Relaxed surfaces of NbSe2Cl2 (P-1)

Miller indices refer to the conventional cell with roughly a = 6.3 Å, b = 6.5 Å, c = 7.3 Å, alpha = 66.9°, beta = 68.7°, gamma = 61.0°. A slab's termination, or an adsorbate's site, needn't be the most stable one. Unless it was free, the lattice is the bulk crystal's, which may come from another functional.

A (001) slab (8 Cl, 4 Nb and 8 Se atoms), relaxed in r2SCAN+rVV10:
20
Lattice="6.2487 0 0 3.1313 5.6487 0 0 0 25.4579" pbc="T T F"
Se 4.154 4.491 7.218
Cl 3.005 1.218 7.977
Cl 6.131 2.115 7.977
Se 8.49 4.494 8.452
Nb 1.06 0.299 9.41
Nb 4.185 3.033 9.408
Se 6.132 4.488 10.376
Cl 5.367 1.221 10.848
Cl 2.232 2.118 10.843
Se 4.212 4.484 11.601
Se 3.665 0.584 13.857
Cl 5.645 2.95 14.615
Cl 2.51 3.847 14.61
Se 1.745 0.58 15.082
Nb 3.692 2.035 16.05
Nb 6.817 4.769 16.048
Se 5.636 0.574 17.005
Cl 1.746 2.953 17.481
Cl 4.872 3.85 17.481
Se 3.723 0.577 18.24

A (11-1) slab (16 Cl, 8 Nb and 16 Se atoms), relaxed in r2SCAN+rVV10:
40
Lattice="6.4518 0 0 -2.8088 10.6847 0 0 0 30.2127" pbc="T T F"
Se -1.294 7.709 8.222
Cl 3.095 4.133 8.618
Cl 1.807 7.073 8.601
Se -0.28 4.695 9.699
Nb 3.895 6.04 9.779
Se -2.135 8.604 10.166
Nb 0.039 7.185 10.447
Cl 1.05 9.601 10.497
Cl 2.199 6.146 11.593
Se 4.911 1.671 11.67
Se -1.121 5.232 11.766
Cl 1.51 0.759 11.908
Cl -0.181 8.055 12.88
Nb 0.86 10.442 12.95
Se 3.084 9.087 13.086
Se 3.998 2.253 13.675
Nb -0.23 0.894 13.819
Cl 0.812 3.275 13.924
Cl -0.883 10.567 14.87
Se 1.88 6.036 15.119
Se 2.169 9.657 15.093
Cl 4.931 5.125 15.343
Cl -0.406 1.733 16.289
Nb 0.636 4.114 16.394
Se 2.86 2.755 16.537
Se 0.965 6.605 17.127
Nb 3.189 5.25 17.263
Cl 4.229 7.637 17.333
Cl -1.104 4.249 18.305
Se -1.282 10.46 18.446
Se 1.947 3.336 18.543
Cl 1.85 9.547 18.619
Cl 2.999 6.091 19.716
Nb 4.009 8.508 19.766
Se -0.268 7.089 20.047
Nb 0.154 9.653 20.433
Se 0.686 0.313 20.514
Cl 3.763 0.875 21.594
Cl 2.242 8.62 21.612
Se -1.109 7.983 21.99

A (112) slab (16 Cl, 8 Nb and 16 Se atoms), relaxed in r2SCAN+rVV10:
40
Lattice="6.4518 0 0 -0.2029 10.0848 0 0 0 28.7236" pbc="T T F"
Se 5.321 3.991 7.229
Cl 3.165 7.516 7.196
Se 6.164 6.125 7.27
Cl 2.197 3.93 8.185
Nb 3.89 5.705 8.549
Nb 0.024 4.752 9.481
Cl 6.318 2.194 9.76
Cl 1.783 6.551 9.874
Se 5.136 6.762 10.58
Se 3.109 1.795 10.779
Se 2.003 9.788 10.837
Se 4.295 4.651 10.906
Cl 1.038 4.17 11.837
Cl 5.396 9.822 11.822
Nb 0.887 1.608 12.117
Nb 3.422 0.507 13.035
Cl 5.168 2.387 13.337
Cl 3.074 8.02 13.333
Se 2.126 2.425 14.288
Se -0.147 7.617 14.334
Se 1.199 0.349 14.389
Se 5.378 5.54 14.436
Cl 2.336 5.579 15.387
Cl 4.227 10.03 15.391
Nb 4.082 7.458 15.688
Nb 0.165 6.357 16.606
Cl 0.014 3.795 16.887
Cl 1.905 8.228 16.902
Se 3.209 3.314 17.818
Se 4.395 6.171 17.945
Se 5.298 8.262 17.886
Se 2.368 1.203 18.144
Cl 5.721 1.414 18.85
Cl 1.185 5.771 18.963
Nb 1.028 3.213 19.242
Nb 3.614 2.26 20.175
Cl 5.306 4.035 20.538
Cl 4.339 0.45 21.528
Se 1.339 1.84 21.454
Se 2.183 3.974 21.494

A (10-1) slab (12 Cl, 6 Nb and 12 Se atoms), relaxed in r2SCAN+rVV10:
30
Lattice="6.4585 0 0 -0.6785 9.4151 0 0 0 25.3193" pbc="T T F"
Se -0.126 5.345 7.158
Cl 2.003 1.695 7.294
Cl 3.234 4.669 7.46
Se 5.349 2.194 8.301
Nb 1.156 3.538 8.535
Se 0.707 6.048 9.181
Nb 5.001 4.584 9.315
Cl 3.948 6.967 9.634
Se 6.192 2.502 10.413
Cl 2.84 3.496 10.36
Se 3.493 0.149 11.091
Cl -0.181 8.595 11.225
Cl 5.182 5.186 11.839
Se 1.903 6.157 12.192
Nb 4.109 7.553 12.159
Se 4.435 0.547 13.127
Nb 1.55 8.566 13.16
Cl 1.156 1.518 13.48
Cl 5.841 7.524 14.094
Se 2.845 6.555 14.228
Se 0.146 4.202 14.906
Cl 3.498 3.208 14.959
Cl 1.712 9.153 15.685
Nb 1.337 2.12 16.004
Se 5.631 0.657 16.138
Nb 5.182 3.166 16.784
Se 0.989 4.511 17.019
Cl 3.104 2.036 17.86
Cl 4.335 5.01 18.025
Se 0.006 1.359 18.161

A (001) slab (12 Cl, 6 Nb and 12 Se atoms), relaxed in r2SCAN+rVV10 with the first 10 atoms held:
30
Lattice="6.2487 0 0 3.1313 5.6487 0 0 0 31.8176" pbc="T T F"
Se 3.665 0.56 13.75
Cl 5.644 2.92 14.502
Cl 2.495 3.82 14.495
Se 1.753 0.562 14.966
Nb 3.694 2.006 15.91
Nb 6.809 4.751 15.908
Se 5.619 0.546 16.852
Cl 1.759 2.938 17.323
Cl 4.858 3.837 17.316
Se 3.707 0.549 18.068
Se 4.151 4.471 7.118
Cl 3.004 1.196 7.877
Cl 6.13 2.095 7.877
Se 8.488 4.474 8.356
Nb 1.059 0.279 9.31
Nb 4.183 3.012 9.308
Se 6.13 4.467 10.274
Cl 5.366 1.201 10.747
Cl 2.23 2.099 10.743
Se 4.211 4.463 11.501
Se 6.291 2.294 20.317
Cl 8.272 4.659 21.075
Cl 5.137 5.556 21.07
Se 4.372 2.29 21.543
Nb 6.312 0.83 22.508
Nb 6.319 3.746 22.51
Se 2.015 2.284 23.462
Cl 4.373 4.662 23.94
Cl 7.499 5.561 23.941
Se 6.351 2.287 24.699
